Relaxed structures: Ccce AuSn4(010) on P4/nmm LaSF(001)

2 cells of AuSn4(010) on 5 of LaSF(001), with [10-1] along [120]; the film is strained by −2.0% and −2.2% in the plane and +2.5% along its normal. The learned potential PET-MAD placed the film on the substrate, for up to three pairs of terminations. DFT then relaxed up to 6 Å on each side of the interface, with the rest of the substrate held and the rest of the film rigid, and the same atoms of each slab alone.

The interface (8 Au, 30 F, 30 La, 30 S and 32 Sn atoms), relaxed in r2SCAN+rVV10:
130
Lattice="4.0386 8.0772 0 -8.0772 4.0386 0 0 0 44.8" pbc="T T F"
S -6.056 4.04 6.616
S -2.017 4.04 6.616
S -6.056 8.078 6.616
S -2.017 8.078 6.616
S 2.022 8.078 6.616
La 0.004 2.014 7.511
La -4.034 6.053 7.511
La 0.004 6.053 7.511
La -4.034 10.092 7.511
La 0.004 10.092 7.511
F -2.017 2.016 9.127
F -4.033 4.034 9.128
F 0.006 4.034 9.128
F -6.055 6.054 9.127
F -2.017 6.054 9.127
F 2.022 6.054 9.127
F -4.033 8.072 9.128
F 0.006 8.072 9.128
F -2.017 10.093 9.127
F -4.033 12.111 9.128
La -6.056 4.037 10.733
La -2.017 4.037 10.733
La -6.056 8.076 10.733
La -2.017 8.076 10.733
La 2.022 8.076 10.733
S -4.039 2.019 11.556
S 0 2.019 11.556
S -4.039 6.058 11.556
S 0 6.058 11.556
S -4.039 10.097 11.556
S -6.058 4.039 13.662
S -2.019 4.039 13.662
S 2.019 4.039 13.662
S -2.019 8.077 13.662
S 2.019 8.077 13.662
La -4.039 2.019 14.484
La 0 2.019 14.484
La -4.039 6.058 14.484
La 0 6.058 14.484
La -4.039 10.097 14.484
F 0 0 16.075
F -2.019 2.019 16.075
F -4.039 4.039 16.075
F 0 4.039 16.075
F -6.058 6.058 16.075
F -2.019 6.058 16.075
F 2.019 6.058 16.075
F -4.039 8.077 16.075
F 0 8.077 16.075
F -2.019 10.096 16.075
La -6.058 4.039 17.666
La -2.019 4.039 17.666
La 2.019 4.039 17.666
La -2.019 8.077 17.666
La 2.019 8.077 17.666
S -4.039 2.019 18.488
S 0 2.019 18.488
S -4.039 6.058 18.488
S 0 6.058 18.488
S -4.039 10.097 18.488
S -6.058 4.039 20.594
S -2.019 4.039 20.594
S 2.019 4.039 20.594
S -2.019 8.077 20.594
S 2.019 8.077 20.594
La -0.008 2.017 21.39
La -4.041 6.055 21.395
La 0.008 6.068 21.391
La -4.045 10.1 21.393
La 0.002 10.088 21.39
F -4.038 3.991 22.993
F 0.002 4.046 23.011
F -6.094 6.058 22.979
F -1.983 6.058 22.985
F 2.004 6.074 23.039
F -4.041 8.104 22.978
F 4.013 8.076 23.033
F -2.014 10.096 23.018
F -2.027 2.001 23.053
F 0.012 8.091 23.057
La -1.994 4.032 24.544
La -6.099 4.043 24.552
La 2.018 4.052 24.572
La -2.031 8.083 24.564
La 2.03 8.061 24.685
S -4.042 6.042 25.199
S 0.025 2.043 25.488
S -4.07 2.053 25.493
S -0.031 6.039 25.508
S -4.031 10.07 25.474
Au -4.044 6.203 27.677
Au 1.995 8.216 28.245
Sn -0.252 9.564 28.191
Sn 0.707 5.94 28.484
Sn -0.724 2.39 28.577
Sn -2.805 8.349 28.641
Sn -5.28 4.087 28.745
Sn -3.829 10.991 28.726
Sn -1.937 4.966 28.806
Sn -6.144 7.417 28.815
Sn 0.692 8.874 31.442
Sn -0.629 2.752 31.582
Sn -5.308 3.463 31.601
Sn -2.621 5.479 31.62
Sn 0.778 5.56 31.551
Sn -5.328 6.855 31.609
Sn 3.43 7.5 31.562
Sn -2.574 8.803 31.556
Au -2.946 3.124 33.173
Au -6.986 5.146 33.181
Au -0.928 7.165 33.181
Au -4.965 9.182 33.173
Sn -4.638 4.806 34.74
Sn 1.42 6.825 34.74
Sn -1.248 1.467 34.751
Sn 1.431 3.475 34.792
Sn -1.27 4.806 34.804
Sn -3.267 7.525 34.751
Sn -0.589 9.533 34.792
Sn -3.289 10.864 34.804
Sn -4.963 4.448 37.629
Sn -2.234 5.129 37.601
Sn 1.094 6.467 37.629
Sn -5.674 7.172 37.58
Sn 0.384 9.191 37.58
Sn -4.254 11.187 37.601
Sn -0.927 1.792 37.652
Sn -2.946 7.85 37.652
Au 0.088 4.13 38.218
Au -1.931 10.188 38.218

The strained slab of Ccce AuSn4(010) alone (8 Au and 32 Sn atoms), relaxed in r2SCAN+rVV10:
40
Lattice="4.0386 8.0772 0 -8.0772 4.0386 0 0 0 24" pbc="T T F"
Au -4.001 6.178 6.984
Au 2.057 8.198 6.984
Sn -0.806 2.39 7.483
Sn -5.179 3.909 7.476
Sn 0.879 5.928 7.476
Sn -2.825 8.448 7.483
Sn -1.762 5.016 7.634
Sn -6.241 7.341 7.63
Sn -0.183 9.36 7.63
Sn -3.781 11.073 7.634
Sn -0.629 2.814 10.436
Sn -5.35 3.493 10.435
Sn 0.708 5.512 10.435
Sn -2.648 8.872 10.436
Sn -2.658 5.51 10.458
Sn -5.337 6.853 10.455
Sn 3.4 7.529 10.458
Sn 0.721 8.872 10.455
Au -2.989 3.151 11.999
Au -7.029 5.173 12.007
Au -0.971 7.192 12.007
Au -5.008 9.209 11.999
Sn -1.291 1.494 13.577
Sn 1.388 3.502 13.618
Sn -4.681 4.833 13.566
Sn -1.313 4.833 13.63
Sn 1.377 6.852 13.566
Sn -3.31 7.552 13.577
Sn -0.631 9.56 13.618
Sn -3.332 10.891 13.63
Sn -2.277 5.156 16.427
Sn -5.717 7.198 16.406
Sn 0.341 9.218 16.406
Sn -4.296 11.214 16.427
Sn -0.97 1.819 16.478
Sn -5.006 4.475 16.455
Sn 1.052 6.494 16.455
Sn -2.989 7.877 16.478
Au 0.045 4.157 17.044
Au -1.974 10.215 17.044
